Relaxed surfaces of La2CuAlO6 (R32)

Miller indices refer to the conventional cell with roughly a = 5.4 Å, c = 26.3 Å. A slab's termination, or an adsorbate's site, needn't be the most stable one. Unless it was free, the lattice is the bulk crystal's, which may come from another functional.

A (01-18) slab (8 Al, 8 Cu, 16 La and 48 O atoms), relaxed in r2SCAN with the first 32 atoms held:
80
Lattice="5.4352 0 0 0 15.318 0 0 0 26.2509" pbc="T T F"
Al 0 13.297 11.743
Cu 0 1.814 11.75
O 0.239 3.747 11.776
La 2.718 3.747 11.776
Cu 0 5.68 11.803
La 2.718 7.561 11.755
O 5.174 7.628 11.782
Al 0 9.515 11.81
O 0.226 11.406 11.776
La 2.718 11.406 11.776
O 5.174 15.184 11.771
La 2.718 15.25 11.798
O 3.957 1.988 13.007
O 1.523 5.837 13.035
O 3.963 9.638 13.013
O 1.456 13.489 12.956
O 1.239 1.649 13.244
O 1.246 9.317 13.238
O 4.241 13.118 13.216
O 4.173 5.466 13.295
Al 2.718 9.44 14.441
Cu 2.718 13.275 14.448
Cu 2.718 1.823 14.501
La 0 3.704 14.453
O 2.456 3.771 14.48
Al 2.718 5.657 14.508
La 0 7.549 14.474
O 2.944 7.549 14.474
O 2.456 11.327 14.469
La 0 11.393 14.496
La 0 15.208 14.474
O 2.956 15.208 14.474
O 4.408 5.68 8.043
O 1.008 1.822 8.101
O 1.071 9.456 8.055
O 4.448 13.32 8.111
O 2.635 3.711 9.044
La 0.002 3.791 9.045
Cu 2.853 5.681 9.023
La 0.069 11.463 9.031
O 2.524 11.558 9.047
O 2.787 15.244 9.039
La 5.419 15.278 9.031
Al 2.494 1.816 9.132
O 2.876 7.608 9.132
La 5.418 7.633 9.11
Cu 2.607 9.557 9.059
Al 2.958 13.368 9.17
O 4.184 1.923 10.055
O 1.256 5.772 10.102
O 4.217 9.677 10.17
O 1.238 13.465 10.218
O 1.592 1.736 10.691
O 3.962 5.542 10.668
O 1.465 9.358 10.709
O 3.929 13.208 10.675
O 4.182 9.597 15.542
O 4.309 1.901 15.559
O 1.211 5.747 15.576
O 1.244 13.413 15.584
O 3.955 5.489 16.033
O 1.5 9.277 16.081
O 3.974 13.183 16.149
O 1.467 1.713 16.196
Al 5.211 1.821 17.119
Al 0.24 5.586 17.08
O 0.159 11.347 17.118
La 2.7 11.322 17.141
O 0.07 3.71 17.212
La 2.701 3.677 17.22
O 5.241 7.397 17.204
La 2.786 7.492 17.221
Cu 5.324 9.398 17.192
Cu 0.136 13.274 17.228
La 2.72 15.164 17.206
O 5.352 15.244 17.208
O 1.73 5.635 18.14
O 3.725 1.815 18.15
O 3.788 9.499 18.196
O 1.69 13.275 18.208

A (11-20) slab (8 Al, 8 Cu, 16 La and 48 O atoms), relaxed in r2SCAN with the first 32 atoms held:
80
Lattice="9.3239 0 0 -3.1683 8.8648 0 0 0 26.3002" pbc="T T F"
O 1.584 2.191 11.538
O 4.571 6.674 11.538
La 0 0 11.799
Al 3.139 1.122 11.799
La 6.225 2.225 11.799
Cu 0.008 3.335 11.799
La 3.078 4.432 11.799
Cu 6.148 5.53 11.799
La -0.07 6.64 11.799
Al 3.017 7.743 11.799
O 4.662 0 12.026
O -1.584 4.432 12.038
O -0.722 2.021 13.039
O 3.804 2.401 13.045
O 2.352 6.464 13.045
O -2.446 6.843 13.039
O 2.281 0.243 13.255
O 0.849 4.249 13.322
O 5.307 4.616 13.322
O 3.875 8.622 13.255
O 6.155 2.241 14.255
O 0 6.624 14.255
La 4.662 0 14.517
Cu 7.732 1.097 14.517
La 1.514 2.207 14.517
Al 4.601 3.311 14.517
La -1.584 4.432 14.517
Al 1.555 5.554 14.517
La 4.641 6.657 14.517
Cu -1.576 7.768 14.517
O 3.078 4.432 14.743
O 0 0 14.756
O 2.53 0.356 8.046
O 3.624 8.508 8.047
O 0.599 4.116 8.124
O 5.557 4.748 8.124
O 6.104 2.251 8.839
O 0.048 6.612 8.839
La 4.661 0 8.985
La -1.584 4.434 8.963
Cu 7.597 0.994 9.092
La 1.49 2.194 9.082
La 4.664 6.67 9.081
Cu -1.442 7.871 9.092
O 0 0 9.227
Al 4.742 3.495 9.174
O 3.078 4.433 9.176
Al 1.413 5.369 9.174
O 3.877 2.052 10.2
O -0.853 2.415 10.187
O 7.007 6.452 10.188
O 2.277 6.813 10.2
O 6.964 0.207 10.721
O 5.367 4.167 10.714
O 0.79 4.697 10.715
O -0.808 8.658 10.721
O 3.89 2.016 15.608
O -0.823 2.386 15.63
O 6.978 6.478 15.629
O 2.266 6.849 15.608
O 5.393 4.265 16.108
O 0.762 4.599 16.108
O 6.948 0.159 16.227
O -0.795 8.707 16.227
Al 3.311 1.267 17.148
O 1.621 2.151 17.119
O 4.534 6.716 17.12
Al 2.844 7.598 17.148
La -0.001 -0.001 17.213
Cu -0.05 3.237 17.245
Cu 6.205 5.628 17.246
La 6.254 2.263 17.313
O -1.584 4.432 17.29
La 3.077 4.432 17.282
La -0.099 6.603 17.312
O 1.492 8.863 17.389
O 4.094 2.529 18.202
O 2.061 6.335 18.202
O 8.441 1.966 18.272
O -2.285 6.898 18.272

A (10-11) slab (6 Al, 6 Cu, 12 La and 36 O atoms, net moment 0.1 μB), relaxed in r2SCAN with the first 23 atoms held:
60
Lattice="5.4352 0 0 -2.7176 8.9191 0 0 0 29.3371" pbc="T T F"
O 1.239 0.378 12.25
La 0 4.874 12.454
O 2.944 4.874 12.454
O 3.957 0.45 12.657
Cu 0 1.664 13.027
O 1.523 2.848 13.402
La 2.718 7.336 13.607
O -0.261 7.283 13.656
O 4.173 2.928 13.848
Al 2.718 4.109 14.184
O 1.246 5.253 14.578
O 0.239 0.828 14.77
La 2.718 0.828 14.77
O -1.472 5.322 14.963
Al 0 6.466 15.357
O 1.456 7.647 15.693
La 0 3.239 15.933
O 2.456 3.292 15.884
O -1.194 7.727 16.139
Cu 2.718 8.911 16.514
O 3.957 1.206 16.884
O 0.226 5.702 17.087
La 2.718 5.702 17.087
O 0.23 4.384 7.954
La 2.547 4.097 8.094
O -1.07 8.408 8.095
Cu 2.727 0.878 8.476
O 4.061 2.172 8.643
O 2.416 6.357 8.968
O 1.395 2.138 9.145
La -0.026 6.494 9.051
Al -0.082 3.279 9.477
La 0.136 0.014 10.02
O 3.963 4.453 10.025
O 3.104 0.023 10.174
O 1.288 4.404 10.386
Al 2.685 5.661 10.744
O -1.333 6.897 11.046
O -0.286 2.391 11.176
La 2.727 2.411 11.333
O 1.446 6.839 11.501
Cu 0.019 8.098 11.891
O 1.252 1.26 17.321
Cu 2.743 2.492 17.637
O 4.168 3.767 17.951
O 2.433 8.048 18.188
La -0.002 8.12 18.233
O 1.441 3.717 18.477
Al -0.008 4.953 18.957
O -1.465 6.123 19.274
O 3.053 1.706 19.354
La 0.136 1.706 19.556
O 1.387 6.058 19.639
Al 2.672 7.378 19.838
O -1.338 8.551 20.219
O -0.383 3.878 20.428
La 2.75 4.034 20.47
O 1.583 8.592 20.696
Cu 2.766 0.632 20.998
O 1.803 2.072 21.486

A (10-10) slab (14 Al, 14 Cu, 28 La and 84 O atoms), relaxed in r2SCAN:
140
Lattice="5.4352 0 0 0 26.34 0 0 0 26.2312" pbc="T T F"
O 3.064 19.654 7.514
O 2.133 13.045 7.672
O 1.791 26.199 7.815
O 3.724 6.42 7.867
La 2.682 10.993 8.372
La 2.659 17.639 8.375
Cu 2.809 1.153 8.528
La 2.73 4.398 8.498
O 5.038 11.288 8.546
O 0.284 17.844 8.535
La 2.762 24.188 8.476
O 0.461 4.599 8.609
Cu 2.676 7.698 8.557
Al 2.684 20.885 8.636
O 5.028 24.315 8.584
Al 2.731 14.287 8.682
O 4.06 15.414 8.678
O 1.285 8.892 8.8
O 4.195 2.334 8.898
O 1.371 22.038 8.853
O 4.047 21.805 9.303
O 1.491 2.167 9.446
O 3.948 8.843 9.395
O 1.438 15.276 9.369
La 0.181 0.014 9.814
La 5.325 6.643 9.811
Al 0.001 22.996 9.827
Al 0.044 3.365 9.92
Cu 5.426 9.965 9.914
La 0.081 13.166 9.94
Cu 5.379 16.449 9.85
La 5.35 19.692 10.01
O 2.331 19.788 10.02
O 3.127 26.277 10.007
O 2.315 6.559 10.058
O 3.087 13.272 10.137
O 4.032 4.481 10.544
O 1.536 11.119 10.49
O 3.913 17.588 10.519
O 1.413 24.164 10.495
O 1.382 4.272 11.041
O 1.215 17.472 10.998
O 4.123 23.915 11.014
O 4.165 10.942 11.087
O 5.165 2.229 11.457
O 0.326 8.786 11.506
O 5.087 15.281 11.525
O 0.275 21.895 11.454
La 2.774 2.175 11.568
Al 2.75 5.442 11.584
La 2.732 8.801 11.575
Al 2.759 12.112 11.583
La 2.682 15.423 11.601
Cu 2.646 18.662 11.567
La 2.698 21.977 11.581
Cu 2.764 25.196 11.558
O 4.146 6.645 12.043
O 1.314 0.059 12.074
O 1.303 13.211 12.185
O 4.132 19.822 12.151
O 1.514 6.473 12.59
O 4.023 13.072 12.62
O 1.321 19.677 12.601
O 4.037 26.268 12.561
Cu 0.037 1.127 13.117
La 0.079 4.388 13.117
O 3.086 4.388 13.117
Cu 0.037 7.65 13.116
O 2.405 10.977 13.066
Al 5.41 14.221 13.114
O 2.947 17.558 13.116
La 5.399 17.558 13.116
Al 5.41 20.896 13.118
La 5.43 24.185 13.064
La 5.43 10.932 13.169
O 2.405 24.14 13.167
O 1.514 2.304 13.643
O 1.321 15.44 13.631
O 4.023 22.046 13.613
O 4.037 8.849 13.672
O 1.303 21.906 14.048
O 4.132 15.295 14.082
O 4.146 2.131 14.191
O 1.313 8.718 14.159
Al 2.75 3.335 14.649
La 2.683 19.694 14.632
La 2.774 6.602 14.665
Cu 2.764 9.921 14.675
La 2.698 13.14 14.651
Cu 2.646 16.455 14.666
O 5.087 19.836 14.707
Al 2.759 23.005 14.65
O 0.326 26.33 14.727
La 2.732 26.316 14.658
O 5.165 6.548 14.777
O 0.275 13.222 14.779
O 4.165 24.175 15.146
O 1.382 4.505 15.193
O 4.123 11.202 15.219
O 1.215 17.645 15.234
O 4.032 4.296 15.689
O 1.413 10.953 15.738
O 3.912 17.53 15.714
O 1.536 23.998 15.742
O 3.087 21.845 16.096
O 2.315 2.218 16.176
O 3.126 8.84 16.226
O 2.33 15.329 16.213
La 5.35 15.425 16.223
Al 0.044 5.412 16.313
La 0.081 21.951 16.293
Cu 5.426 25.152 16.319
La 5.325 2.134 16.422
La 0.181 8.763 16.419
Al 0.001 12.121 16.405
Cu 5.379 18.668 16.382
O 1.491 6.61 16.787
O 3.948 26.274 16.838
O 4.047 13.312 16.93
O 1.439 19.84 16.863
O 4.195 6.443 17.335
O 1.371 13.08 17.379
O 1.286 26.225 17.433
Al 2.731 20.83 17.55
O 0.462 4.178 17.624
O 5.028 10.802 17.649
Al 2.684 14.232 17.596
O 4.06 19.703 17.555
Cu 2.676 1.079 17.676
La 2.73 4.379 17.735
Cu 2.809 7.624 17.706
O 0.284 17.273 17.697
O 5.038 23.829 17.687
La 2.762 10.93 17.757
La 2.659 17.478 17.857
La 2.682 24.124 17.861
O 3.724 2.357 18.366
O 1.791 8.918 18.418
O 2.132 22.072 18.56
O 3.064 15.463 18.718
